Relaxed structures: Fm-3m Mg2Si(111) on P-3m1 La2O3(01-11)

6 cells of Mg2Si(111) on 4 of La2O3(01-11), with [1-21] along [2-1-10]; the film is strained by +3.8% and +1.4% in the plane and −1.0% along its normal. The learned potential PET-MAD placed the film on the substrate, for up to three pairs of terminations. DFT then relaxed up to 6 Å on each side of the interface, with the rest of the substrate held and the rest of the film rigid, and the same atoms of each slab alone.

The interface (56 La, 84 Mg, 84 O and 42 Si atoms), relaxed in r2SCAN+rVV10:
266
Lattice="-7.8482 0 0 0 -13.9259 0 0 0 57.6" pbc="T T F"
O -5.888 -7.96 6.559
O -1.964 -7.96 6.559
O -3.926 -0.997 6.559
O -0.002 -0.997 6.559
La -3.929 -9.09 7.144
La -0.005 -9.09 7.144
La -5.891 -2.127 7.144
La -1.967 -2.127 7.144
O -5.881 -11.095 7.569
O -1.957 -11.095 7.569
O -7.843 -4.132 7.569
O -3.919 -4.132 7.569
La -3.926 -12.879 7.703
La -0.002 -12.879 7.703
La -5.888 -5.916 7.703
La -1.964 -5.916 7.703
O -3.924 -7.021 8.349
O 0 -7.021 8.349
O -5.886 -0.058 8.349
O -1.962 -0.058 8.349
O -7.847 -9.581 9.417
O -3.923 -9.581 9.417
O -5.885 -2.618 9.417
O -1.961 -2.618 9.417
La -5.887 -10.744 10.04
La -1.963 -10.744 10.04
La -3.925 -3.781 10.04
La -0.001 -3.781 10.04
O -3.925 -12.62 10.248
O -0.001 -12.62 10.248
O -5.888 -5.657 10.248
O -1.963 -5.657 10.248
La -3.924 -7.492 10.63
La 0 -7.492 10.63
La -5.886 -0.529 10.63
La -1.962 -0.529 10.63
O -5.884 -8.613 11.273
O -1.96 -8.613 11.273
O -7.846 -1.65 11.273
O -3.922 -1.65 11.273
O -5.886 -11.273 12.367
O -1.962 -11.273 12.367
O -3.924 -4.31 12.367
O 0 -4.31 12.367
La -3.924 -12.4 13.034
La 0 -12.4 13.034
La -5.886 -5.437 13.034
La -1.962 -5.437 13.034
O -3.924 -7.291 13.295
O 0 -7.291 13.295
O -5.886 -0.328 13.295
O -1.962 -0.328 13.295
La -5.886 -9.145 13.557
La -1.962 -9.145 13.557
La -3.924 -2.182 13.557
La 0 -2.182 13.557
O -3.924 -10.273 14.224
O 0 -10.273 14.224
O -5.886 -3.31 14.224
O -1.962 -3.31 14.224
O -3.924 -12.932 15.333
O 0 -12.932 15.333
O -5.886 -5.969 15.333
O -1.962 -5.969 15.333
La -3.924 -7.096 16
La 0 -7.096 16
La -5.886 -0.133 16
La -1.962 -0.133 16
O -5.886 -8.95 16.261
O -1.962 -8.95 16.261
O -3.924 -1.987 16.261
O 0 -1.987 16.261
La -3.924 -10.804 16.523
La 0 -10.804 16.523
La -5.886 -3.841 16.523
La -1.962 -3.841 16.523
O -5.886 -11.931 17.19
O -1.962 -11.931 17.19
O -3.924 -4.968 17.19
O 0 -4.968 17.19
O -3.924 -7.627 18.299
O 0 -7.627 18.299
O -5.886 -0.664 18.299
O -1.962 -0.664 18.299
La -5.886 -8.755 18.966
La -1.962 -8.755 18.966
La -3.924 -1.792 18.966
La 0 -1.792 18.966
O -3.924 -10.609 19.227
O 0 -10.609 19.227
O -5.886 -3.646 19.227
O -1.962 -3.646 19.227
La -5.886 -12.462 19.489
La -1.962 -12.462 19.489
La -3.924 -5.5 19.489
La 0 -5.5 19.489
O -3.924 -13.59 20.156
O 0 -13.59 20.156
O -5.886 -6.627 20.156
O -1.962 -6.627 20.156
O -5.799 -9.266 21.304
O -1.973 -9.266 21.277
O -3.917 -2.308 21.273
O -0.077 -2.323 21.295
La -7.794 -10.398 21.937
La -5.935 -3.45 21.95
La -3.877 -10.392 22.04
La -2.007 -3.443 22.03
O -5.71 -12.251 22.135
O -0.137 -5.316 22.096
O -4.096 -5.268 22.234
O -1.794 -12.226 22.263
La -1.895 -7.111 22.423
La -7.839 -0.214 22.449
La -3.983 -0.165 22.419
La -5.91 -7.154 22.455
O -0.033 -8.307 23.077
O -5.845 -1.353 23.114
O -2.067 -1.258 23.33
O -3.81 -8.188 23.398
O -7.517 -10.862 24.209
O -6.237 -3.881 24.224
O -3.632 -11.076 24.301
O -2.254 -4.153 24.301
O -7.481 -13.612 24.774
La -1.564 -12.172 24.833
O -6.251 -6.647 24.861
La -4.328 -5.26 24.864
La -5.68 -11.943 25.139
La -0.187 -4.962 25.199
La -7.466 -8.714 25.445
La -6.302 -1.716 25.444
La -2.665 -2.041 25.526
La -3.292 -8.968 25.582
O -1.423 -7.051 25.714
O -4.366 -0.082 25.669
O -1.457 -10.302 26.123
O -5.417 -9.651 26.128
O -0.538 -2.572 26.11
O -4.447 -3.422 26.152
Mg -4.52 -13.703 27.712
Mg -1.238 -6.805 27.754
Mg -1.077 -11.013 27.949
Mg -4.822 -4.13 27.976
Mg -5.206 -9.185 28.062
Mg -0.708 -2.154 28.07
Si -7.396 -13.585 28.453
Si -3.764 -6.71 28.522
Si -7.466 -4.51 28.621
Si -3.624 -11.335 28.717
Si -3.365 -1.962 28.825
Si -7.65 -8.9 28.853
Mg -2.155 -13.574 29.63
Mg -6.279 -6.682 29.619
Mg -2.211 -4.405 29.6
Mg -6.001 -1.845 29.647
Mg -6.216 -11.453 29.654
Mg -2.406 -8.941 29.672
Mg -7.465 -13.632 31.42
Mg -3.569 -11.326 31.446
Mg -3.618 -6.644 31.388
Mg -7.447 -4.354 31.378
Mg -7.508 -8.976 31.491
Mg -3.471 -2 31.488
Si -2.237 -4.359 32.322
Si -6.159 -2.017 32.317
Si -2.209 -13.605 32.361
Si -6.182 -11.314 32.354
Si -2.285 -8.973 32.356
Si -6.171 -6.656 32.37
Mg -4.862 -13.622 33.241
Mg -0.938 -11.301 33.241
Mg -4.862 -8.98 33.241
Mg -0.938 -6.659 33.241
Mg -4.862 -4.338 33.241
Mg -0.938 -2.017 33.241
Mg -2.241 -13.621 35.068
Mg -6.166 -11.3 35.068
Mg -2.241 -8.979 35.068
Mg -6.166 -6.658 35.068
Mg -2.241 -4.337 35.068
Mg -6.166 -2.016 35.068
Si -4.859 -13.622 35.963
Si -0.935 -11.301 35.963
Si -4.859 -8.98 35.963
Si -0.935 -6.659 35.963
Si -4.859 -4.338 35.963
Si -0.935 -2.017 35.963
Mg -7.479 -13.622 36.855
Mg -3.554 -11.301 36.855
Mg -7.479 -8.98 36.855
Mg -3.554 -6.659 36.855
Mg -7.479 -4.338 36.855
Mg -3.554 -2.017 36.855
Mg -4.858 -13.621 38.682
Mg -0.933 -11.3 38.682
Mg -4.858 -8.979 38.682
Mg -0.933 -6.658 38.682
Mg -4.858 -4.337 38.682
Mg -0.933 -2.016 38.682
Si -7.475 -13.622 39.577
Si -3.551 -11.301 39.577
Si -7.475 -8.98 39.577
Si -3.551 -6.659 39.577
Si -7.475 -4.338 39.577
Si -3.551 -2.017 39.577
Mg -2.246 -13.622 40.469
Mg -6.17 -11.301 40.469
Mg -2.246 -8.98 40.469
Mg -6.17 -6.659 40.469
Mg -2.246 -4.338 40.469
Mg -6.17 -2.017 40.469
Mg -7.474 -13.621 42.296
Mg -3.55 -11.3 42.296
Mg -7.474 -8.979 42.296
Mg -3.55 -6.658 42.296
Mg -7.474 -4.337 42.296
Mg -3.55 -2.016 42.296
Si -2.243 -13.622 43.191
Si -6.167 -11.301 43.191
Si -2.243 -8.98 43.191
Si -6.167 -6.659 43.191
Si -2.243 -4.338 43.191
Si -6.167 -2.017 43.191
Mg -4.862 -13.622 44.083
Mg -0.938 -11.301 44.083
Mg -4.862 -8.98 44.083
Mg -0.938 -6.659 44.083
Mg -4.862 -4.338 44.083
Mg -0.938 -2.017 44.083
Mg -2.241 -13.621 45.91
Mg -6.166 -11.3 45.91
Mg -2.241 -8.979 45.91
Mg -6.166 -6.658 45.91
Mg -2.241 -4.337 45.91
Mg -6.166 -2.016 45.91
Si -4.858 -13.621 46.785
Si -0.934 -11.3 46.785
Si -4.858 -8.979 46.785
Si -0.934 -6.658 46.785
Si -4.858 -4.337 46.785
Si -0.934 -2.016 46.785
Mg -7.476 -13.622 47.702
Mg -3.551 -11.301 47.702
Mg -7.476 -8.98 47.702
Mg -3.551 -6.659 47.702
Mg -7.476 -4.338 47.702
Mg -3.551 -2.017 47.702
Mg -4.85 -13.62 49.478
Mg -0.926 -11.299 49.478
Mg -4.85 -8.978 49.478
Mg -0.926 -6.657 49.478
Mg -4.85 -4.336 49.478
Mg -0.926 -2.015 49.478
Si -7.459 -13.622 50.456
Si -3.535 -11.301 50.456
Si -7.459 -8.98 50.456
Si -3.535 -6.659 50.456
Si -7.459 -4.338 50.456
Si -3.535 -2.017 50.456
Mg -2.228 -13.619 51.063
Mg -6.152 -11.298 51.063
Mg -2.228 -8.977 51.063
Mg -6.152 -6.656 51.063
Mg -2.228 -4.335 51.063
Mg -6.152 -2.014 51.063

The strained slab of Fm-3m Mg2Si(111) alone (84 Mg and 42 Si atoms), relaxed in r2SCAN+rVV10:
126
Lattice="-7.8482 0 0 0 -13.9259 0 0 0 36" pbc="T T F"
Mg -4.869 -13.624 6.509
Mg -0.945 -11.304 6.508
Mg -4.869 -8.982 6.509
Mg -0.944 -6.663 6.507
Mg -4.868 -4.341 6.508
Mg -0.944 -2.02 6.509
Si -7.484 -13.626 7.123
Si -3.559 -11.305 7.124
Si -7.484 -8.983 7.124
Si -3.559 -6.663 7.123
Si -7.483 -4.343 7.125
Si -3.56 -2.021 7.123
Mg -2.243 -13.624 8.105
Mg -6.167 -11.302 8.105
Mg -2.243 -8.982 8.106
Mg -6.168 -6.658 8.105
Mg -2.243 -4.34 8.105
Mg -6.167 -2.019 8.106
Mg -7.463 -13.622 9.88
Mg -3.539 -11.301 9.881
Mg -7.463 -8.98 9.88
Mg -3.54 -6.659 9.88
Mg -7.463 -4.338 9.881
Mg -3.539 -2.017 9.88
Si -2.232 -13.622 10.801
Si -6.156 -11.301 10.801
Si -2.232 -8.979 10.801
Si -6.156 -6.659 10.801
Si -2.232 -4.338 10.801
Si -6.156 -2.017 10.801
Mg -4.85 -13.621 11.671
Mg -0.926 -11.3 11.671
Mg -4.85 -8.98 11.671
Mg -0.926 -6.659 11.671
Mg -4.85 -4.338 11.671
Mg -0.926 -2.017 11.671
Mg -2.229 -13.62 13.498
Mg -6.153 -11.299 13.498
Mg -2.229 -8.978 13.498
Mg -6.153 -6.657 13.498
Mg -2.229 -4.336 13.498
Mg -6.153 -2.015 13.498
Si -4.847 -13.621 14.392
Si -0.923 -11.3 14.392
Si -4.847 -8.979 14.392
Si -0.923 -6.658 14.392
Si -4.847 -4.337 14.392
Si -0.923 -2.016 14.392
Mg -7.466 -13.621 15.285
Mg -3.542 -11.3 15.285
Mg -7.466 -8.98 15.285
Mg -3.542 -6.659 15.285
Mg -7.466 -4.338 15.285
Mg -3.542 -2.017 15.285
Mg -4.846 -13.62 17.112
Mg -0.921 -11.299 17.112
Mg -4.846 -8.978 17.112
Mg -0.921 -6.657 17.112
Mg -4.846 -4.336 17.112
Mg -0.921 -2.015 17.112
Si -7.463 -13.621 18.006
Si -3.539 -11.3 18.006
Si -7.463 -8.979 18.006
Si -3.539 -6.658 18.006
Si -7.463 -4.337 18.006
Si -3.539 -2.016 18.006
Mg -2.234 -13.621 18.899
Mg -6.158 -11.3 18.899
Mg -2.234 -8.98 18.899
Mg -6.158 -6.659 18.899
Mg -2.234 -4.338 18.899
Mg -6.158 -2.017 18.899
Mg -7.462 -13.62 20.726
Mg -3.538 -11.299 20.726
Mg -7.462 -8.978 20.726
Mg -3.538 -6.657 20.726
Mg -7.462 -4.336 20.726
Mg -3.538 -2.015 20.726
Si -2.231 -13.621 21.62
Si -6.155 -11.3 21.62
Si -2.231 -8.979 21.62
Si -6.155 -6.658 21.62
Si -2.231 -4.337 21.62
Si -6.155 -2.016 21.62
Mg -4.85 -13.621 22.513
Mg -0.926 -11.3 22.513
Mg -4.85 -8.98 22.513
Mg -0.926 -6.659 22.513
Mg -4.85 -4.338 22.513
Mg -0.926 -2.017 22.513
Mg -2.229 -13.62 24.34
Mg -6.153 -11.299 24.34
Mg -2.229 -8.978 24.34
Mg -6.153 -6.657 24.34
Mg -2.229 -4.336 24.34
Mg -6.153 -2.015 24.34
Si -4.846 -13.621 25.215
Si -0.922 -11.3 25.215
Si -4.846 -8.979 25.215
Si -0.922 -6.658 25.215
Si -4.846 -4.337 25.215
Si -0.922 -2.016 25.215
Mg -7.463 -13.621 26.132
Mg -3.539 -11.3 26.132
Mg -7.463 -8.979 26.132
Mg -3.539 -6.658 26.132
Mg -7.463 -4.337 26.132
Mg -3.539 -2.016 26.132
Mg -4.838 -13.619 27.908
Mg -0.914 -11.299 27.908
Mg -4.838 -8.977 27.908
Mg -0.914 -6.656 27.908
Mg -4.838 -4.335 27.908
Mg -0.914 -2.014 27.908
Si -7.447 -13.621 28.885
Si -3.523 -11.3 28.885
Si -7.447 -8.979 28.885
Si -3.523 -6.658 28.885
Si -7.447 -4.337 28.885
Si -3.523 -2.016 28.885
Mg -2.216 -13.619 29.493
Mg -6.14 -11.298 29.493
Mg -2.216 -8.977 29.493
Mg -6.14 -6.656 29.493
Mg -2.216 -4.335 29.493
Mg -6.14 -2.014 29.493
